Crystal record: KTlGeCl6 (F-43m)

This crystal was built from K2GeCl6 (I4/m; itself a constructed crystal) by replacing 50% of the K by Cs in an ordered pattern, then replacing Cs by Tl.

We optimised the atoms and lattice with plane-wave HSE06 in our DFT code, keeping the symmetry. For comparison we relaxed it with r2SCAN (our DFT code), LDA+SOC (our DFT code) and the machine-learned potential PET-OMat-S.

Computing times, on virtual CPUs of a shared AMD EPYC server
Method | k-points | One run
HSE06 (our DFT code) | 5×5×5 | 52 s on 4 CPUs
HSE06 (VASP) | 3×3×3 | not given
r2SCAN (our DFT code) | 5×5×5 | 33 s on 1 CPU
LDA+SOC (our DFT code) | 5×5×5 | 26 s on 1 CPU
r2SCAN+rVV10 (our DFT code) | 5×5×5 | 22 s on 1 CPU
mTASK (VASP) | 5×5×5 | not given
r2SCANh (VASP) | 3×3×3 | not given
PET-OMat-S | n/a | under 1 s on 1 CPU
One run is the wall time to compute the 9-atom cell from scratch, at fixed geometry with those k-points, plus any analysis of its bands, orbitals and charges, which differs between methods. Semilocal runs correct the energies, forces and stresses of HSE06 (VASP) and r2SCANh (VASP) for a coarse k-mesh, and a single run's time leaves them out.

data_KTlGeCl6
_symmetry_space_group_name_H-M 'F-43m'
_symmetry_Int_Tables_number 216
_cell_length_a 9.967
_cell_length_b 9.967
_cell_length_c 9.967
_cell_angle_alpha 90
_cell_angle_beta 90
_cell_angle_gamma 90
loop_
_atom_site_label
_atom_site_fract_x
_atom_site_fract_y
_atom_site_fract_z
Cl1 0 0 0.2307
Tl1 0.25 0.25 0.25
K1 0.25 0.25 0.75
Ge1 0 0 0

Ge has 6 Cl at 2.30 Å.

Property | Method and value
Band gap (eV) | HSE06 gives 3.47, r2SCAN gives 2.36, LDA+SOC gives 1.47
Formation energy (eV/atom) | HSE06 gives −1.234, r2SCAN gives −1.361, LDA+SOC gives −1.321, PET-OMat-S gives −1.332
Volume per atom (Å³) | HSE06 gives 27.50, r2SCAN gives 26.19, LDA+SOC gives 23.14, PET-OMat-S gives 28.17
Bulk modulus (GPa) | LDA+SOC gives 26, PET-OMat-S gives 11
Harmonic-mean electron mass (m_e) | r2SCAN gives 0.500, LDA+SOC gives 0.352
Shear modulus (GPa) | LDA+SOC gives 13, PET-OMat-S gives 5

In HSE06 the gap is direct; the valence edge is mainly Cl p; the conduction edge is mainly Ge s and Cl p. mTASK in the program VASP disagrees on the harmonic-mean electron mass, giving 0.798 m_e.

At 0 K, HSE06 finds no imaginary vibration at the zone centre, though PET-OMat-S finds a vibration that is very soft or unstable.